Relaxed point defects in Cs11TlBi4O12 (R3)

Each is one defect in a periodic cell, named by the atoms that it adds and removes. Nearby atoms may have rearranged, and its site needn't be the most stable one. Unless it was free, the lattice is the bulk crystal's, which may come from another functional.

O in place of one Cs atom (Bi8Cs21O25Tl2, charge -1), loosely relaxed in r2SCAN:
56
Lattice="-6.5067 11.2699 0 6.5067 11.2699 0 -6.5067 3.7566 -10.8246" pbc="T T T"
Tl -6.537 18.825 -9.663
Cs -6.837 7.691 -9.62
Cs -3.475 13.157 -9.611
Cs -9.56 13.289 -9.537
Cs -6.113 22.488 -8.358
Cs -3.537 6.015 -8.311
O -3.018 22.007 -8.254
O -4.63 8.935 -8.225
O -1.196 13.721 -8.181
O -5.749 14.052 -8.238
Cs -6.55 11.257 -7.833
O -0.154 16.92 -7.798
O -4.639 3.205 -7.412
Bi -0.068 15.022 -7.12
Bi -3.269 9.545 -6.798
Bi -3.175 20.547 -6.794
Bi -6.757 14.964 -6.694
O -3.078 7.765 -5.769
O -4.826 21.285 -5.793
O -5.286 15.954 -5.66
Cs -6.19 7.673 -5.563
Cs -3.557 13.477 -5.626
O -4.575 10.528 -5.483
O -1.678 21.236 -5.481
Cs -3.277 23.981 -5.509
O -6.852 13.294 -5.406
O -0.716 14.908 -5.221
Cs -0.012 7.499 -5.111
Cs -3.026 16.985 -4.351
Cs -3.339 5.376 -4.213
Tl -6.521 11.252 -4.208
Cs -0.257 11.528 -4.239
Cs -3.359 9.035 -2.915
Cs 2.886 9.706 -2.933
O 1.871 12.772 -2.892
Cs -6.17 15.176 -2.872
O 1.087 17.964 -2.788
O -3.184 14.587 -2.74
Cs -0.123 15.099 -2.463
O -1.464 6.425 -2.361
O 1.653 6.924 -2.363
O -0.336 9.379 -2.346
Bi -0.045 7.573 -1.373
Bi 3.183 13.357 -1.418
Bi -0.127 18.835 -1.37
Bi -3.258 13.097 -1.33
O 3.407 11.509 -0.545
O -4.915 13.779 -0.299
O 1.336 19.873 -0.336
O 1.786 14.304 -0.181
Cs -3.32 16.591 -0.217
Cs 2.887 17.126 -0.229
Cs 0.291 11.583 -0.131
O -0.325 17.207 -0.064
Cs 6.347 11.315 -0.003
O -1.78 13.806 -0.017

O in place of one Cs atom (Bi8Cs21O25Tl2, charge -3), loosely relaxed in r2SCAN:
56
Lattice="-6.5067 11.2699 0 6.5067 11.2699 0 -6.5067 3.7566 -10.8246" pbc="T T T"
Cs -3.564 20.729 -10.813
Cs -0.121 14.801 -10.389
Cs -9.375 13.227 -9.644
Cs -6.809 7.442 -9.512
Tl -6.287 18.765 -9.342
Cs -9.893 17.072 -8.524
Cs -3.494 16.406 -8.394
O -5.845 14.142 -8.256
Cs -5.959 22.513 -8.252
O -4.572 8.703 -8.246
O -4.461 19.413 -8.216
O -9.323 10.78 -8.138
O -4.636 3.131 -7.832
Cs -6.398 11.234 -7.776
O -0.482 16.522 -7.765
Bi -3.163 9.315 -6.852
O -0.95 13.443 -6.829
Bi -3.125 20.45 -6.822
Bi -6.763 15.004 -6.639
Bi 0.336 15.026 -6.576
O -2.996 7.544 -5.795
O -5.132 15.959 -5.791
Cs -3.621 13.232 -5.729
O -4.685 21.275 -5.707
Cs -6.189 7.674 -5.588
Cs -3.174 23.884 -5.617
O -4.439 10.303 -5.52
O -6.772 13.328 -5.378
Cs -6.355 18.764 -5.258
O -1.462 21.327 -5.242
Cs -0.204 11.403 -4.289
Cs -2.977 16.868 -4.26
Cs -3.281 5.271 -4.121
Tl -6.456 11.19 -4.093
Cs -3.321 8.856 -2.934
Cs 3.038 9.656 -2.891
O 1.942 12.685 -2.923
Cs -6.14 15.076 -2.9
O 0.975 17.757 -2.852
O -3.125 14.405 -2.834
O 1.74 6.718 -2.42
O -0.285 9.17 -2.447
O -1.396 6.239 -2.295
Cs -0.171 14.823 -2.204
Bi -3.54 12.763 -1.612
Bi 3.273 13.334 -1.472
Bi 0.064 7.414 -1.414
Bi -0.085 18.661 -1.32
O 3.634 11.556 -0.52
O -4.994 13.651 -0.402
O 1.454 19.68 -0.385
O -1.958 12.922 -0.313
Cs 0.458 11.28 -0.211
Cs -3.222 16.292 -0.194
O 1.844 14.079 -0.147
O -0.221 17.031 -0.018

O in place of one Cs atom (Bi8Cs21O25Tl2, charge -2, atomic moments summing to 0.8 μB), loosely relaxed in r2SCAN:
56
Lattice="-6.5067 11.2699 0 6.5067 11.2699 0 -6.5067 3.7566 -10.8246" pbc="T T T"
O -6.681 20.737 -10.82
Cs -0.121 14.813 -10.392
Cs -9.426 13.274 -9.675
Cs -6.81 7.435 -9.512
Tl -6.236 18.736 -9.423
Cs -9.906 17.084 -8.474
Cs -3.472 16.28 -8.387
O -5.82 14.12 -8.258
Cs -6.032 22.585 -8.276
O -4.581 8.702 -8.237
O -9.36 10.859 -8.159
O -4.341 19.254 -8.07
Cs -6.377 11.239 -7.899
O -4.648 3.134 -7.812
O -0.485 16.537 -7.752
Bi -3.205 9.339 -6.833
O -0.976 13.458 -6.84
Bi -3.151 20.57 -6.818
Bi -6.755 14.926 -6.631
Bi 0.315 15.031 -6.566
O -3.006 7.574 -5.782
Cs -3.604 13.238 -5.705
O -5.173 15.902 -5.739
O -4.72 21.363 -5.728
Cs -6.154 7.565 -5.602
Cs -3.217 23.979 -5.608
O -4.52 10.319 -5.519
O -6.778 13.21 -5.398
O -1.548 21.115 -5.351
Cs -6.356 18.76 -5.262
Cs -0.237 11.427 -4.263
Cs -2.998 16.882 -4.267
Tl -6.432 11.134 -4.204
Cs -3.252 5.278 -4.121
Cs -3.317 8.836 -2.931
Cs 2.991 9.657 -2.861
O 1.956 12.69 -2.927
Cs -6.136 15.076 -2.885
O -3.113 14.429 -2.813
O 1.016 17.737 -2.828
O -0.276 9.182 -2.454
O 1.72 6.721 -2.424
O -1.403 6.252 -2.287
Cs -0.133 14.84 -2.264
Bi -3.465 12.808 -1.556
Bi 3.29 13.322 -1.479
Bi 0.057 7.429 -1.407
Bi -0.079 18.617 -1.312
O 3.631 11.549 -0.522
O -4.962 13.658 -0.38
O 1.429 19.679 -0.384
Cs 0.457 11.301 -0.213
O -1.897 13.093 -0.249
Cs -3.229 16.33 -0.196
O 1.88 14.115 -0.149
Cs 2.988 17.01 -0.01

O in place of one Tl atom (Bi8Cs22O25Tl, charge +1), loosely relaxed in r2SCAN:
56
Lattice="-6.5067 11.2699 0 6.5067 11.2699 0 -6.5067 3.7566 -10.8246" pbc="T T T"
O -6.96 20.894 -10.468
Cs 0.001 15.02 -10.3
Cs -6.952 7.593 -9.605
Cs -9.448 13.407 -9.565
Cs -3.162 12.712 -9.505
Cs -3.588 5.896 -8.374
Cs -3.333 16.404 -8.346
Cs -6.047 22.719 -8.296
O -4.655 8.883 -8.156
O -9.464 10.801 -8.126
O -5.425 13.994 -8.119
Cs -6.515 11.215 -7.914
O -0.338 16.769 -7.689
O -4.783 3.121 -7.648
O -1.373 13.805 -7.594
Bi -3.282 9.462 -6.747
Bi -6.605 14.889 -6.701
Bi -3.152 20.593 -6.715
Bi 0.016 15.012 -6.648
O -3.07 7.68 -5.748
O -5.159 15.96 -5.714
O -4.787 21.33 -5.714
Cs -6.187 7.583 -5.632
Cs -3.499 13.322 -5.525
Cs -3.318 24.055 -5.517
O -4.578 10.474 -5.4
O -6.836 13.259 -5.358
O -1.612 21.183 -5.373
Cs 0.011 7.456 -5.042
Tl -6.497 11.207 -4.316
Cs -3.414 5.324 -4.06
Cs -0.192 11.485 -4.064
Cs -2.939 16.907 -4.079
Cs -3.137 8.988 -2.916
Cs 2.879 9.507 -2.867
Cs -6.192 15.175 -2.864
O -2.922 14.45 -2.698
O 0.925 17.874 -2.674
O 1.912 12.689 -2.644
O -1.469 6.387 -2.349
O 1.658 6.725 -2.319
O -0.198 9.26 -2.302
Bi 0.005 19.391 -1.687
Cs -0.024 14.886 -1.556
Bi -3.545 12.863 -1.524
Bi 3.626 12.931 -1.508
Bi -0.01 7.44 -1.325
O -4.993 8.746 -0.479
O 3.573 11.197 -0.376
O -4.991 13.788 -0.367
Cs 0.473 11.31 -0.114
O -2.02 12.787 -0.149
O 3.005 14.275 -0.083
Cs -3.359 16.365 -0.134
Cs 2.794 17.18 -0.118
O -1.121 18.306 -0.1

O in place of one Tl atom (Bi8Cs22O25Tl, charge -1), relaxed in r2SCAN:
56
Lattice="-6.5067 11.2699 0 6.5067 11.2699 0 -6.5067 3.7566 -10.8246" pbc="T T T"
Cs 0.001 15.017 -10.371
O -6.92 20.831 -10.359
Cs -6.845 7.602 -9.615
Cs -3.175 12.756 -9.573
Cs -9.469 13.351 -9.548
Cs -3.547 5.878 -8.357
Cs -3.355 16.432 -8.356
Cs -6.101 22.675 -8.285
O -4.644 8.836 -8.165
O -5.443 14.033 -8.173
O -9.484 10.8 -8.148
Cs -6.495 11.223 -7.813
O -0.333 16.794 -7.698
O -4.773 3.143 -7.643
O -1.38 13.832 -7.635
Bi -3.243 9.427 -6.77
Bi -6.605 14.932 -6.727
Bi 0.008 15.025 -6.668
Bi -3.169 20.569 -6.744
O -3.049 7.645 -5.738
O -5.133 15.992 -5.738
O -4.807 21.292 -5.715
Cs -6.182 7.638 -5.611
Cs -3.554 13.298 -5.546
Cs -3.255 24.009 -5.525
O -4.553 10.405 -5.45
O -6.749 13.288 -5.426
O -1.661 21.208 -5.428
Cs 0.014 7.44 -5.049
Tl -6.48 11.206 -4.173
Cs -0.187 11.47 -4.083
Cs -2.929 16.898 -4.067
Cs -3.417 5.321 -4.044
Cs -3.186 8.973 -2.928
Cs 2.908 9.578 -2.879
Cs -6.122 15.121 -2.882
O 1.929 12.639 -2.722
O -2.974 14.45 -2.731
O 0.909 17.833 -2.662
O -1.448 6.358 -2.347
O 1.67 6.765 -2.338
O -0.237 9.264 -2.277
Cs -0.011 14.929 -1.576
Bi -0.045 19.321 -1.636
Bi -3.436 12.851 -1.481
Bi 3.546 13.054 -1.478
Bi -0.003 7.435 -1.324
O -4.988 8.703 -0.484
O 3.594 11.27 -0.404
O -4.984 13.724 -0.39
Cs 0.456 11.423 -0.117
O -1.954 13.057 -0.066
O 2.617 14.211 -0.054
Cs -3.237 16.311 -0.092
Cs 2.737 17.121 -0.057
O -1.102 18.278 -0.046

O in place of one Tl atom (Bi8Cs22O25Tl, charge -3), loosely relaxed in r2SCAN:
56
Lattice="-6.5067 11.2699 0 6.5067 11.2699 0 -6.5067 3.7566 -10.8246" pbc="T T T"
O -3.879 18.056 -10.819
Cs 0.055 14.982 -10.409
Cs -3.075 12.743 -9.662
Cs -9.492 13.348 -9.556
Cs -6.812 7.568 -9.548
Cs -6.25 22.315 -8.508
Cs -3.353 5.971 -8.428
Cs -3.287 16.434 -8.366
O -9.454 10.715 -8.278
O -8.06 19.823 -8.304
O -4.67 8.868 -8.178
O -5.351 14.062 -8.239
O -1.273 13.73 -7.696
O -0.356 16.751 -7.669
O -4.689 3.199 -7.617
Cs -6.42 11.227 -7.605
Bi -2.981 9.307 -7.004
Bi -6.532 15.083 -6.871
Bi -3.237 20.538 -6.824
Bi 0.045 14.973 -6.68
O -5.034 16.073 -5.831
O -4.839 21.371 -5.81
O -3.071 7.632 -5.745
Cs -6.081 7.789 -5.617
Cs -3.615 13.219 -5.602
Cs -3.203 23.987 -5.556
O -6.829 13.545 -5.511
O -1.768 21.151 -5.49
Cs -0.011 7.542 -5.33
O -4.904 10.595 -5.073
Cs -3.395 5.278 -4.182
Cs -0.166 11.599 -4.13
Cs -2.788 16.919 -4.025
Tl -6.595 11.317 -3.95
Cs -3.233 9.027 -3.092
Cs 2.986 9.649 -2.957
Cs -6.08 15.205 -3.001
O 1.949 12.724 -2.689
O -2.863 14.475 -2.705
O 1.048 17.687 -2.679
O -1.393 6.363 -2.416
O 1.716 6.846 -2.43
O -0.23 9.321 -2.443
Bi 0.002 19.218 -1.732
Bi -3.485 12.85 -1.561
Bi 0.031 7.521 -1.457
Bi 3.565 13.17 -1.458
Cs -0.121 15.139 -0.929
O -4.997 8.631 -0.462
O 3.635 11.365 -0.417
O -4.969 13.788 -0.438
O -1.123 18.161 -0.384
Cs -3.49 5.961 -0.263
Cs 0.508 11.373 -0.197
O -1.98 12.772 -0.157
Cs -3.397 16.47 -0.056

O in place of one Tl atom (Bi8Cs22O25Tl, charge -2, atomic moments summing to 0.8 μB), loosely relaxed in r2SCAN:
56
Lattice="-6.5067 11.2699 0 6.5067 11.2699 0 -6.5067 3.7566 -10.8246" pbc="T T T"
Cs -9.667 20.106 -10.728
Cs 0.047 14.977 -10.456
Cs -3.096 12.731 -9.666
Cs -6.825 7.561 -9.632
Cs -9.524 13.318 -9.585
Cs -6.193 22.405 -8.46
Cs -3.434 5.934 -8.363
Cs -3.332 16.451 -8.415
O -9.417 10.758 -8.235
O -5.352 14.08 -8.215
O -4.806 8.809 -8.103
O -1.565 8.977 -7.896
Cs -6.457 11.267 -7.82
O -4.703 3.217 -7.669
O -1.286 13.741 -7.746
O -0.393 16.755 -7.708
Bi -3.312 9.342 -6.755
Bi -6.561 14.994 -6.808
Bi -3.108 20.582 -6.776
Bi 0.027 14.978 -6.728
O -5.114 16.069 -5.799
O -4.723 21.343 -5.748
Cs -6.239 7.582 -5.571
O -3.254 7.594 -5.638
Cs -3.518 13.343 -5.611
Cs -3.236 24.027 -5.593
O -6.743 13.387 -5.473
O -1.613 21.27 -5.476
Cs -0.089 7.588 -5.337
O -4.576 10.549 -5.334
Tl -6.483 11.292 -4.174
Cs -0.182 11.494 -4.208
Cs -3.336 5.26 -4.112
Cs -2.932 16.968 -4.043
Cs -3.242 8.984 -2.953
Cs 2.952 9.624 -2.934
Cs -6.066 15.214 -2.912
O 1.928 12.693 -2.768
O -2.926 14.494 -2.765
O 1.073 17.741 -2.744
O -0.236 9.307 -2.428
O -1.407 6.353 -2.325
O 1.719 6.838 -2.329
Bi -0.025 19.161 -1.69
Cs -0.009 15.051 -1.591
Bi -3.398 12.892 -1.523
Bi 3.544 13.116 -1.525
Bi 0.02 7.529 -1.388
O -5.003 8.663 -0.5
O 3.604 11.333 -0.447
O -4.951 13.746 -0.429
O -0.9 17.948 -0.295
Cs 0.458 11.447 -0.192
Cs 2.9 17.182 -0.202
O -1.91 13.095 -0.111
O 2.594 14.267 -0.102

O in place of one Bi atom (Bi7Cs22O25Tl2, charge +1), loosely relaxed in r2SCAN:
56
Lattice="-6.5067 11.2699 0 6.5067 11.2699 0 -6.5067 3.7566 -10.8246" pbc="T T T"
O -8.174 17.517 -10.797
O -4.572 17.981 -10.803
O -6.769 20.857 -10.799
Cs 0 15.024 -10.739
Cs -6.716 7.527 -9.563
Cs -3.166 12.962 -9.563
Cs -9.639 13.324 -9.562
Tl -6.505 18.781 -9.54
Cs -3.517 5.916 -8.237
Cs -3.365 16.538 -8.237
Cs -6.133 22.626 -8.236
O -4.68 8.793 -8.13
O -5.277 14.099 -8.13
O -3.059 22.195 -8.127
O -1.097 14.186 -7.855
O 1.274 14.493 -7.85
O -0.173 16.392 -7.856
Cs -6.504 11.273 -7.839
O 0.001 15.024 -7.35
Bi -3.283 9.472 -6.765
Bi -6.562 14.965 -6.76
Bi -3.167 20.641 -6.764
O -3.076 7.723 -5.695
O -5.149 16.018 -5.692
O -4.787 21.338 -5.697
Cs -6.186 7.649 -5.524
O -4.577 10.486 -5.461
O -6.781 13.333 -5.46
Cs -3.527 13.362 -5.524
O -1.65 21.267 -5.458
Cs -3.297 24.079 -5.52
Cs 0 7.513 -5.032
Tl -6.507 11.27 -4.203
Cs -3.246 5.38 -4.102
Cs -0.226 11.389 -4.102
Cs -3.035 17.043 -4.102
Cs -3.367 8.989 -2.86
Cs 2.961 9.694 -2.862
Cs -6.1 15.13 -2.862
O 1.916 12.695 -2.75
O 1.056 17.855 -2.751
O -2.977 14.534 -2.748
Cs 0.002 15.029 -2.381
O -1.394 6.337 -2.275
O 1.718 6.894 -2.27
O -0.32 9.31 -2.271
Bi 0 7.513 -1.293
Bi -3.138 13.068 -1.304
Bi 3.266 13.285 -1.307
Bi -0.121 18.726 -1.298
O 3.46 11.497 -0.29
O -4.788 13.791 -0.291
O 1.334 19.787 -0.287
Cs 0.34 11.441 -0.105
Cs -3.276 16.525 -0.102
Cs 2.936 17.118 -0.105

O in place of one Bi atom (Bi7Cs22O25Tl2, charge +3), loosely relaxed in r2SCAN:
56
Lattice="-6.5067 11.2699 0 6.5067 11.2699 0 -6.5067 3.7566 -10.8246" pbc="T T T"
O -8.113 17.394 -10.732
Cs -0.079 15.028 -10.482
Tl -6.521 18.79 -9.875
Cs -3.274 12.877 -9.551
Cs -9.68 13.374 -9.583
Cs -6.768 7.592 -9.529
Cs -6.276 22.632 -8.352
Cs -3.365 16.546 -8.289
Cs -3.583 5.908 -8.215
O -5.498 13.94 -8.154
Cs -6.791 11.252 -8.123
O -4.881 9.192 -7.894
O -3.358 21.894 -7.923
O -1.318 13.865 -7.815
O -0.255 16.802 -7.732
O -4.704 3.124 -7.631
O -3.893 20.86 -7.145
Bi -3.225 9.547 -6.749
Bi -6.572 14.854 -6.676
Bi 0.037 15.007 -6.743
O -4.718 21.324 -6.119
O -5.141 16.03 -5.817
O -3.126 7.781 -5.738
Cs -3.32 13.621 -5.571
Cs -6.246 7.612 -5.516
Cs -3.137 23.859 -5.459
O -4.009 10.826 -5.178
O -6.575 13.238 -5.249
Cs 0.012 7.463 -5.121
Tl -6.036 11.202 -4.721
O -1.128 21.34 -4.379
Cs -3.238 5.342 -4.213
Cs -0.257 11.359 -4.201
Cs -3.041 17.107 -4.141
Cs 2.991 9.642 -2.864
Cs -3.309 8.899 -2.829
O 1.881 12.637 -2.805
Cs -6.08 15.166 -2.816
O -2.956 14.635 -2.657
O 1.131 17.783 -2.713
Cs 0.002 15.005 -2.585
O -1.411 6.344 -2.36
O -0.277 9.278 -2.441
O 1.691 6.842 -2.322
Bi -0.018 7.52 -1.382
Bi 3.206 13.237 -1.359
Bi -0.116 18.688 -1.367
Bi -3.142 13.129 -1.287
O 3.401 11.485 -0.322
O -4.781 13.802 -0.261
O 1.273 19.73 -0.273
Cs 0.332 11.327 -0.166
Cs 2.957 17.107 -0.188
Cs -3.402 16.566 -0.122
O -0.451 17.046 -0.054
O 1.907 14.289 -0.048

O in place of one Bi atom (Bi7Cs22O25Tl2, charge -1), loosely relaxed in r2SCAN:
56
Lattice="-6.5067 11.2699 0 6.5067 11.2699 0 -6.5067 3.7566 -10.8246" pbc="T T T"
Cs -0.014 15.013 -10.527
Tl -6.548 18.718 -9.621
Cs -6.724 7.677 -9.541
Cs -3.372 12.864 -9.545
Cs -9.591 13.161 -9.438
Cs -6.309 22.622 -8.385
Cs -3.553 5.938 -8.29
Cs -3.409 16.533 -8.324
O -4.602 8.956 -8.162
O -5.521 14.075 -8.219
O -3.464 22.112 -7.951
O -4.862 3.245 -7.881
O -1.448 13.914 -7.783
O -0.421 16.88 -7.7
Cs -6.652 11.091 -7.374
O -3.798 21.068 -6.954
Bi -3.123 9.458 -6.796
Bi -0.025 15.057 -6.795
Bi -6.626 14.996 -6.732
O -4.922 21.48 -6.084
O -2.97 7.667 -5.768
O -5.13 16.117 -5.834
Cs -3.535 13.388 -5.573
Cs -6.207 7.84 -5.469
O -4.286 10.5 -5.418
O -6.638 13.424 -5.369
Cs -3.011 23.653 -5.442
Cs 0.124 7.557 -5.225
O -7.637 10.191 -4.636
Cs -0.184 11.389 -4.273
Cs -3.213 5.344 -4.175
Cs -2.987 17.016 -4.218
Tl -6.093 11.411 -3.774
Cs 3.103 9.612 -2.99
Cs -3.314 8.939 -2.879
Cs -6.086 15.165 -2.872
O 1.885 12.6 -2.789
O -2.988 14.557 -2.774
O 1.103 17.796 -2.795
O -0.304 9.254 -2.482
O 1.713 6.836 -2.394
Cs 0 14.976 -2.444
O -1.412 6.301 -2.22
Bi 0.035 7.527 -1.389
Bi -3.204 13.067 -1.356
Bi 3.249 13.202 -1.368
Bi -0.101 18.69 -1.379
O 3.419 11.418 -0.348
O -4.8 13.856 -0.307
O 1.352 19.722 -0.337
Cs 0.288 11.373 -0.209
Cs -3.278 16.514 -0.169
O -1.667 13.702 -0.052
O 1.906 14.176 -0.074
O -0.28 17.029 -0.094
Cs 2.886 17.045 -0.015

O in place of one Bi atom (Bi7Cs22O25Tl2, charge -3), loosely relaxed in r2SCAN:
56
Lattice="-6.5067 11.2699 0 6.5067 11.2699 0 -6.5067 3.7566 -10.8246" pbc="T T T"
Cs -0.053 15.025 -10.482
Cs -9.576 13.497 -9.783
Tl -6.573 18.759 -9.62
Cs -3.273 12.892 -9.529
Cs -6.882 7.767 -9.408
O -9.103 11.165 -8.774
Cs -3.631 5.987 -8.316
O -8.867 9.762 -8.316
Cs -3.413 16.603 -8.25
O -4.494 8.991 -8.212
O -5.453 14.147 -8.191
Cs -5.651 22.236 -8.135
O -4.871 3.255 -7.883
O -1.47 13.93 -7.77
Cs -6.436 11.247 -7.604
O -0.427 16.876 -7.535
Bi -3.06 9.447 -6.778
Bi -6.638 15.03 -6.734
Bi -0.019 14.995 -6.745
O -3.053 7.625 -5.787
O -5.136 16.086 -5.765
Cs -3.037 23.008 -5.772
Cs -6.264 7.96 -5.542
Cs -3.587 13.388 -5.528
O 1.103 10.055 -5.449
O -4.25 10.482 -5.422
O -6.766 13.445 -5.407
Cs -0.012 7.562 -5.048
O -1.145 21.338 -4.268
Cs -3.341 5.306 -4.241
Cs -3.064 17.159 -4.172
Cs -0.449 11.41 -3.984
Tl -6.141 11.423 -3.693
Cs -3.386 8.891 -2.899
Cs 2.763 9.661 -2.901
Cs -6.137 15.161 -2.891
O 0.918 17.824 -2.867
O -3.036 14.658 -2.757
O 1.87 12.67 -2.731
Cs -0.038 14.996 -2.423
O -1.486 6.277 -2.335
O 1.619 6.863 -2.262
O -0.515 9.248 -1.954
Bi -3.251 13.123 -1.384
Bi -0.199 18.709 -1.365
Bi 3.229 13.257 -1.318
Bi -0.112 7.363 -1.215
O 1.276 19.809 -0.451
O 3.43 11.499 -0.251
O -4.858 13.878 -0.319
Cs 0.311 11.448 -0.106
Cs -3.312 16.547 -0.14
O -0.278 17.047 -0.053
Cs 2.923 17.111 -0.142
O -1.726 13.745 -0.048
O 1.876 14.211 -0.019

O in place of one Bi atom (Bi7Cs22O25Tl2, charge +2, atomic moments summing to 0.9 μB), loosely relaxed in r2SCAN:
56
Lattice="-6.5067 11.2699 0 6.5067 11.2699 0 -6.5067 3.7566 -10.8246" pbc="T T T"
O -8.214 17.452 -10.806
Cs -0.092 15.027 -10.529
Cs -9.674 13.406 -9.652
Cs -6.74 7.582 -9.574
Cs -3.276 12.896 -9.582
Tl -6.548 18.744 -9.612
Cs -6.241 22.657 -8.381
Cs -3.573 5.921 -8.27
Cs -3.367 16.542 -8.327
Cs -6.746 11.285 -8.153
O -5.495 13.983 -8.174
O -4.823 9.196 -7.932
O -1.303 13.865 -7.829
O -3.276 21.826 -7.849
O -0.232 16.809 -7.738
O -4.684 3.102 -7.644
O -3.793 20.817 -7.071
Bi -3.189 9.558 -6.757
Bi 0.056 15.006 -6.757
Bi -6.578 14.866 -6.681
O -4.641 21.248 -6.089
O -5.145 16.036 -5.811
O -3.145 7.799 -5.736
Cs -3.322 13.629 -5.578
Cs -6.289 7.6 -5.513
Cs -3.129 23.919 -5.417
O -6.537 13.214 -5.299
O -4.026 10.842 -5.192
Cs -0.017 7.431 -5.086
Tl -6.034 11.159 -4.745
O -1.246 21.446 -4.494
Cs -3.303 5.352 -4.174
Cs -0.285 11.426 -4.131
Cs -3.032 17.08 -4.097
Cs -3.331 8.895 -2.81
Cs 2.967 9.656 -2.818
O 1.898 12.625 -2.826
Cs -6.078 15.156 -2.816
O 1.086 17.826 -2.753
O -3.007 14.6 -2.714
O -0.281 9.282 -2.452
Cs -0.025 15.004 -2.397
O -1.425 6.347 -2.348
O 1.682 6.847 -2.305
Bi -0.031 7.529 -1.377
Bi 3.228 13.239 -1.363
Bi -3.189 13.079 -1.333
Bi -0.147 18.709 -1.35
O 3.412 11.46 -0.338
O -4.827 13.793 -0.297
O 1.308 19.748 -0.297
Cs 0.308 11.415 -0.165
Cs 2.876 17.026 -0.183
O 1.884 14.185 -0.056
Cs -3.301 16.524 -0.127
O -0.313 17.08 -0.029

O in place of one Bi atom (Bi7Cs22O25Tl2, charge -2, atomic moments summing to 0.9 μB), loosely relaxed in r2SCAN:
56
Lattice="-6.5067 11.2699 0 6.5067 11.2699 0 -6.5067 3.7566 -10.8246" pbc="T T T"
Cs -0.063 15.054 -10.507
Cs -9.567 13.494 -9.792
Tl -6.557 18.759 -9.593
Cs -3.289 12.863 -9.524
Cs -6.828 7.757 -9.439
O -9.195 11.051 -8.69
Cs -3.615 5.975 -8.286
Cs -3.395 16.574 -8.265
O -2.47 21.001 -8.251
O -4.53 8.984 -8.181
O -5.446 14.108 -8.161
Cs -5.893 22.503 -8.219
O -4.827 3.187 -7.888
O -1.405 13.843 -7.755
O -0.391 16.823 -7.659
Cs -6.456 11.218 -7.494
Bi -3.081 9.455 -6.765
Bi 0.019 14.987 -6.778
Bi -6.623 15.016 -6.715
O -3.038 7.639 -5.767
O -5.126 16.096 -5.767
Cs -3.116 23.237 -5.713
O 1.097 10.143 -5.573
Cs -6.274 7.911 -5.517
Cs -3.565 13.395 -5.528
O -4.266 10.491 -5.4
O -6.74 13.443 -5.366
Cs -0.007 7.544 -5.061
O -1.189 21.407 -4.481
Cs -3.319 5.31 -4.22
Cs -3.05 17.11 -4.145
Cs -0.438 11.423 -3.965
Tl -6.186 11.423 -3.739
Cs -3.398 8.898 -2.904
Cs 2.874 9.668 -2.925
Cs -6.128 15.144 -2.872
O 0.948 17.821 -2.825
O 1.868 12.648 -2.743
O -3.01 14.621 -2.744
Cs -0.028 15.004 -2.394
O -1.465 6.287 -2.322
O 1.632 6.883 -2.279
O -0.487 9.271 -2.05
Bi -3.24 13.109 -1.35
Bi 3.238 13.237 -1.332
Bi -0.185 18.722 -1.346
Bi -0.093 7.411 -1.241
O 1.299 19.799 -0.408
O 3.417 11.462 -0.285
O -4.838 13.888 -0.296
Cs 2.883 17.059 -0.182
Cs 0.315 11.43 -0.08
Cs -3.304 16.551 -0.123
O -1.714 13.734 -0.021
O 1.879 14.181 -0.027
O -0.281 17.078 -0.02

Cs in place of one O atom (Bi8Cs23O23Tl2, charge +1), relaxed in r2SCAN:
56
Lattice="-6.5067 11.2699 0 6.5067 11.2699 0 -6.5067 3.7566 -10.8246" pbc="T T T"
O -4.516 17.954 -10.819
Cs -4.044 12.588 -10.255
Tl -6.472 18.752 -9.636
Cs -6.697 7.556 -9.505
Cs -9.893 13.332 -9.207
Cs -3.37 6.181 -8.313
Cs -1.568 13.757 -8.291
O -4.575 9.032 -8.18
O -0.228 16.329 -8.174
Cs -3.502 16.747 -8.246
O -2.966 21.912 -8.175
Cs -5.955 22.091 -8.209
O -5.152 14.055 -8.099
Cs -6.566 11.276 -7.773
O 0.967 13.506 -7.294
Bi -6.521 14.937 -6.808
Bi -3.259 9.688 -6.73
Bi -3.012 20.485 -6.688
Bi 0.541 15.4 -6.416
O -2.953 7.901 -5.763
O -5.185 16.053 -5.702
O -4.691 21.121 -5.683
Cs -6.082 7.751 -5.486
O -4.625 10.504 -5.365
O -6.755 13.362 -5.439
O -1.584 21.291 -5.386
Cs -3.263 23.984 -5.425
Cs -3.665 13.384 -5.292
Cs -0.014 7.514 -5.056
Cs -3.192 5.484 -4.155
Cs -0.153 11.438 -4.249
Tl -6.523 11.321 -4.143
Cs -3.051 17.11 -4.087
Cs 2.976 9.671 -2.929
Cs -3.379 9.072 -2.816
Cs -6.14 15.201 -2.837
O 1.089 17.98 -2.752
O 1.926 12.547 -2.656
O -2.977 14.66 -2.73
Cs 0.072 15.066 -2.454
O -1.378 6.356 -2.396
O -0.331 9.362 -2.326
O 1.709 6.995 -2.032
Bi -3.113 13.132 -1.366
Bi -0.15 7.571 -1.299
Bi 3.304 13.158 -1.256
Bi -0.125 18.748 -1.274
O -4.741 13.853 -0.328
Cs -6.368 11.429 -0.206
O 3.497 11.397 -0.163
Cs 0.224 11.516 -0.192
Cs 2.977 17.112 -0.199
O 1.282 19.834 -0.22
O -1.616 13.772 -0.052
Cs -3.218 16.508 -0.149
O -0.195 17.038 -0.058
